Relaxed point defects in La2Mo2O9 (P1)

Each is one defect in a periodic cell, named by the atoms that it adds and removes. Nearby atoms may have rearranged, and its site needn't be the most stable one. Unless it was free, the lattice is the bulk crystal's, which may come from another functional.

One Mo vacancy (La8Mo7O36, charge -3, atomic moments summing to 0.8 μB), loosely relaxed in HSE06:
51
Lattice="-0.2969 -7.0054 -7.063 6.8238 -7.2536 0.1261 -7.2722 -7.1497 0.3874" pbc="T T T"
La 6.259 -14.361 -6.895
Mo -3.971 -15.661 -6.674
Mo 2.812 -15.673 -6.531
O 2.276 -9.461 -5.99
O -2.608 -15.299 -5.619
O 3.096 -12.386 -5.628
O -3.923 -12.314 -5.52
O -2.673 -8.123 -5.488
O -1.375 -11.953 -5.428
O 1.658 -16.363 -5.343
O 0.901 -6.553 -5.181
O 5.765 -11.964 -5.052
La 0.803 -11.046 -4.887
O 0.47 -13.852 -4.674
La -5.954 -11.327 -4.555
Mo 4.183 -12.086 -4.3
O -0.012 -8.778 -4.269
Mo -2.699 -12.026 -4.207
O -0.394 -16.535 -3.584
O 3.496 -10.644 -3.598
Mo 1.016 -7.359 -3.555
O -3.698 -10.697 -3.526
Mo 0.58 -15.042 -3.385
O -2.866 -6.163 -3.329
O -2.732 -13.416 -3.202
O 2.448 -8.195 -3.096
O -1.223 -11.056 -3.043
O 1.683 -5.597 -3.03
O -4.638 -8.042 -2.925
La -2.192 -8.686 -2.844
O -1.078 -4.324 -2.456
O 1.159 -11.809 -2.402
La 4.877 -8.948 -2.392
O -0.245 -7.208 -2.283
O -0.28 -14.309 -2.061
Mo -0.277 -11.331 -1.302
O -1.512 -4.849 -1.338
La 3.013 -5.391 -1.066
La -3.975 -5.48 -1.031
O -0.407 -9.651 -0.928
O -2.555 -7.371 -0.91
O -0.497 -1.956 -0.912
O -3.367 -9.916 -0.842
O -1.646 -12.259 -0.68
O 4.241 -7.447 -0.716
O 3.382 -10.049 -0.531
O 1.864 -7.536 -0.151
O -4.956 -7.425 -0.063
O 0.785 -11.922 0.135
La -0.377 -6.771 0.093
O 1.125 -4.958 0.099

One Mo vacancy (La8Mo7O36, charge -4), loosely relaxed in HSE06:
51
Lattice="-0.2969 -7.0054 -7.063 6.8238 -7.2536 0.1261 -7.2722 -7.1497 0.3874" pbc="T T T"
Mo 3.127 -16.029 -6.718
Mo -4.304 -15.708 -6.635
La -0.461 -14.124 -6.508
O 1.686 -9.507 -6.314
O 2.035 -17.121 -5.874
O 3.176 -12.232 -5.724
O -2.539 -8.446 -5.546
O -4.058 -12.465 -5.379
O -3.146 -15.476 -5.34
O 5.645 -12.752 -5.311
O -1.435 -11.871 -5.25
O 0.958 -6.725 -5.176
La 0.937 -11.146 -4.742
La -6.283 -11.39 -4.509
O 0.691 -13.47 -4.371
O -0.468 -15.69 -4.292
Mo 4.303 -12.052 -4.323
Mo -2.835 -12.047 -4.191
O -0.022 -8.85 -4.073
O 3.221 -10.608 -3.86
O 5.698 -10.938 -3.684
O -3.702 -10.66 -3.509
Mo 0.921 -7.356 -3.485
Mo 0.543 -14.768 -3.062
O -2.699 -13.433 -3.119
O 3.87 -13.24 -3.094
La 4.67 -8.869 -3.098
O -4.686 -8.174 -3.097
O 1.554 -5.53 -3.027
La -2.199 -8.658 -2.873
O 2.387 -8.073 -2.874
O -1.259 -10.988 -2.835
O -0.316 -7.168 -2.21
O 1.226 -11.03 -2.061
O 0.353 -13.37 -1.862
O -0.421 -15.719 -1.739
Mo -0.393 -11.187 -1.204
La 2.995 -5.727 -1.006
O 3.943 -10.244 -0.896
O -3.451 -9.758 -0.862
O 4.461 -7.709 -0.869
La -4.116 -5.18 -0.933
O -2.521 -7.412 -0.793
O -1.776 -12.24 -0.59
O -0.616 -9.589 -0.569
O -2.026 -6.098 -0.416
O -4.998 -7.331 -0.145
O 2.105 -7.803 0.03
O 1.076 -5.291 0.148
La -0.619 -14.23 0.246
O 0.601 -12 0.297

One Mo vacancy (La8Mo7O36, charge -5, atomic moments summing to 0.8 μB), loosely relaxed in HSE06:
51
Lattice="-0.2969 -7.0054 -7.063 6.8238 -7.2536 0.1261 -7.2722 -7.1497 0.3874" pbc="T T T"
Mo 2.812 -15.803 -6.584
O 2.181 -9.305 -6.004
O 3.179 -12.1 -5.71
O 1.681 -16.673 -5.551
O -2.664 -15.233 -5.621
O 5.683 -12.587 -5.461
O -3.964 -12.32 -5.516
O -2.711 -8.311 -5.5
O -1.342 -11.967 -5.213
O 1.017 -6.666 -5.191
La 1.022 -11.058 -4.855
O 0.709 -13.637 -4.623
La -6.276 -11.402 -4.538
Mo 4.367 -12.084 -4.306
Mo -2.81 -12.004 -4.19
O -0.029 -8.812 -4.221
O -0.398 -16.143 -3.871
O 3.313 -10.755 -3.593
O 5.776 -11.155 -3.514
O -3.78 -10.65 -3.531
Mo 1.005 -7.385 -3.535
O -2.862 -6.183 -3.401
Mo 0.59 -14.805 -3.332
O -2.85 -13.374 -3.137
O 2.428 -8.204 -3.019
O 1.587 -5.601 -3.016
O -1.36 -10.982 -2.892
La -2.212 -8.685 -2.859
O -4.672 -8.068 -2.931
La 4.842 -9.109 -2.545
O 1.069 -11.693 -2.369
O -0.263 -7.233 -2.258
O -0.273 -14.083 -2.003
Mo -0.382 -11.296 -1.256
O -0.435 -2.006 -1.156
La -4.006 -5.371 -1.064
La 3.043 -5.518 -1.005
O -2.594 -7.367 -0.95
O -1.72 -5.079 -0.887
O -3.428 -9.888 -0.815
O -0.467 -9.63 -0.785
O 3.411 -10.111 -0.692
O 4.278 -7.571 -0.739
O -1.738 -12.239 -0.628
O -4.991 -7.376 -0.16
O 1.886 -7.568 -0.055
O 0.716 -11.961 0.144
La 6.601 -7.429 0.095
La -0.43 -6.742 0.143
O 1.108 -4.98 0.108
Mo -3.716 -8.585 0.354

One Mo vacancy (La8Mo7O36, charge -6), loosely relaxed in HSE06:
51
Lattice="-0.2969 -7.0054 -7.063 6.8238 -7.2536 0.1261 -7.2722 -7.1497 0.3874" pbc="T T T"
Mo 2.764 -15.736 -6.583
O 2.168 -9.295 -5.969
O 3.228 -12.107 -5.7
O -2.685 -15.249 -5.634
O 1.653 -16.6 -5.503
O 5.732 -12.552 -5.453
O -3.937 -12.36 -5.463
O -2.722 -8.279 -5.512
O 1.016 -6.676 -5.201
O -1.312 -11.977 -5.141
La 1.065 -11.062 -4.869
O 0.755 -13.648 -4.65
La -6.227 -11.387 -4.523
Mo 4.411 -12.089 -4.29
O -0.02 -8.848 -4.217
Mo -2.787 -12.041 -4.14
O -0.448 -16.144 -3.863
O 3.35 -10.763 -3.586
Mo 0.999 -7.403 -3.557
O 5.812 -11.187 -3.463
O -3.806 -10.696 -3.505
Mo 0.605 -14.827 -3.378
O -2.839 -6.201 -3.41
O -2.823 -13.425 -3.103
O 2.42 -8.22 -3.03
O -4.674 -8.131 -2.966
O 1.601 -5.62 -3.017
La -2.224 -8.742 -2.901
O -1.399 -11.001 -2.849
La 4.845 -9.127 -2.495
O 1.082 -11.645 -2.385
O -0.309 -7.205 -2.332
O -0.2 -14.049 -2.046
Mo -0.32 -11.3 -1.243
O -0.387 -1.943 -1.175
La -3.873 -5.398 -1.086
O -2.625 -7.551 -1.007
La 3.082 -5.463 -1.014
O -3.48 -10.027 -0.757
O -0.433 -9.632 -0.806
O 3.297 -10.018 -0.709
O 4.289 -7.541 -0.741
O -1.843 -4.977 -0.739
O -1.669 -12.284 -0.615
O -4.972 -7.4 -0.155
O 1.878 -7.496 -0.075
La 6.625 -7.35 0.045
La -0.552 -6.534 -0.002
O 1.166 -4.884 0.091
O 0.763 -11.939 0.163
Mo -3.717 -8.635 0.338

One Mo vacancy (La8Mo7O36, charge +4), loosely relaxed in HSE06:
51
Lattice="-0.2969 -7.0054 -7.063 6.8238 -7.2536 0.1261 -7.2722 -7.1497 0.3874" pbc="T T T"
La -0.556 -7.308 -7.003
La -0.522 -14.699 -6.748
Mo -4.478 -15.63 -6.552
O 0.553 -18.941 -6.342
O 1.268 -9.223 -6.307
O 1.501 -16.358 -6.086
O 4.054 -15.332 -5.742
O 2.599 -12.512 -5.749
O -0.752 -12.426 -5.685
O -3.47 -11.829 -5.561
O 5.356 -12.654 -5.46
O -3.517 -15.585 -5.114
O 0.381 -7.135 -4.725
O -0.595 -15.592 -4.459
Mo 3.908 -12.663 -4.535
La 1.16 -10.849 -4.461
La -5.618 -10.959 -4.303
Mo -2.35 -11.862 -4.177
O -1.109 -10.553 -3.837
O 1.004 -13.352 -3.712
O 3.632 -11.121 -3.746
O -2.123 -13.425 -3.531
Mo 0.536 -14.946 -3.266
O -4.9 -8.801 -3.314
O 2.018 -8.793 -3.27
O -2.975 -6.519 -3.266
La 4.586 -8.811 -3.2
Mo 1.052 -7.312 -3.165
O -0.852 -17.651 -3.04
O -3.498 -11.133 -3.019
O 1.993 -5.8 -3.009
O -0.417 -4.274 -2.641
La -2.5 -8.809 -2.483
O -0.373 -7.531 -2.156
O 1.192 -11.452 -1.942
O -0.374 -15.07 -1.784
O 0.132 -3.618 -1.379
O 4.416 -7.573 -1.155
La 3.446 -5.411 -1.15
O -1.308 -12.514 -0.911
O 3.676 -10.095 -0.913
La -3.582 -5.406 -0.877
Mo -0.024 -11.36 -0.692
O -0.804 -9.794 -0.65
O 1.966 -7.395 -0.676
O -3.708 -9.952 -0.586
O 0.445 -4.602 -0.58
O -2.613 -7.514 -0.5
O -5.093 -7.146 -0.109
Mo 3.178 -8.697 0.045
O -0.834 -5.059 0.085

One Mo vacancy (La8Mo7O36, charge +3, atomic moments summing to 0.8 μB), loosely relaxed in HSE06:
51
Lattice="-0.2969 -7.0054 -7.063 6.8238 -7.2536 0.1261 -7.2722 -7.1497 0.3874" pbc="T T T"
La -0.788 -14.848 -6.678
Mo 2.844 -15.516 -6.648
O 2.048 -10.152 -6.31
O -3.934 -12.492 -5.751
O 3.191 -12.668 -5.703
O -2.542 -8.078 -5.703
O -3.027 -15.713 -5.415
O 1.649 -15.802 -5.232
O 6.005 -12.412 -5.217
La 0.771 -18.104 -5.017
O -1.424 -11.369 -5.049
O 0.112 -7.997 -4.788
O 0.361 -13.428 -4.701
Mo 4.402 -12.373 -4.477
Mo -2.915 -11.996 -4.425
La 0.919 -11.002 -4.393
O -0.568 -16.045 -4.214
O 3.965 -10.846 -3.785
O -3.871 -10.685 -3.731
Mo 0.572 -14.762 -3.565
O -2.751 -13.29 -3.254
Mo 0.951 -7.622 -3.298
O 2.117 -8.934 -3.181
La 4.641 -8.613 -3.199
O -2.512 -6.226 -3.247
O 1.769 -6.08 -3.22
La -2.487 -8.69 -2.971
O 0.366 -3.704 -2.983
O -4.693 -7.661 -2.88
O -0.774 -10.465 -2.58
O 1.203 -11.97 -2.287
O -0.427 -14.414 -2.186
O -0.286 -7.777 -2.063
O -6.73 -9.901 -1.718
O -0.633 -2.344 -1.527
Mo -0.205 -11.434 -1.155
La 3.207 -5.443 -1.203
La -3.983 -5.878 -1.078
O -3.431 -10.172 -1.001
O 4.272 -7.618 -0.988
O -0.813 -5.243 -0.896
O -1.622 -12.39 -0.773
O -2.596 -7.742 -0.755
O 1.861 -7.319 -0.322
O 0.101 -4.699 -0.318
O 3.069 -10.098 -0.223
O -0.066 -10.103 0.039
O -5.138 -7.84 0.017
La 6.529 -7.413 0.045
O 0.791 -12.516 0.132
Mo -3.894 -9.08 0.354
